Relaxed crystal structures

Ti8GaC4 (I4/m), relaxed in r2SCAN:
{"group": "I4/m", "cell": {"a": 10.552, "c": 3.111}, "sites": [["Ti", "8h", 0.0422, 0.3426, 0], ["Ti", "8h", 0.3128, 0.3529, 0], ["Ga", "2a", 0, 0, 0], ["C", "8h", 0.1547, 0.6774, 0]]}

Ti16O (P-3m1), no spin, relaxed in r2SCAN:
{"group": "P-3m1", "cell": {"a": 5.883, "c": 9.34}, "sites": [["O", "1a", 0, 0, 0], ["Ti", "6i", 0.1667, 0.8333, 0.1284], ["Ti", "6i", 0.1671, 0.8329, 0.6252], ["Ti", "2d", "1/3", "2/3", 0.867], ["Ti", "2d", "1/3", "2/3", 0.3722]]}

Ti8GaC4 (I4/m), relaxed in PBEsol:
{"group": "I4/m", "cell": {"a": 10.475, "c": 3.085}, "sites": [["Ti", "8h", 0.0423, 0.342, 0], ["Ti", "8h", 0.3133, 0.3534, 0], ["Ga", "2a", 0, 0, 0], ["C", "8h", 0.1547, 0.6775, 0]]}
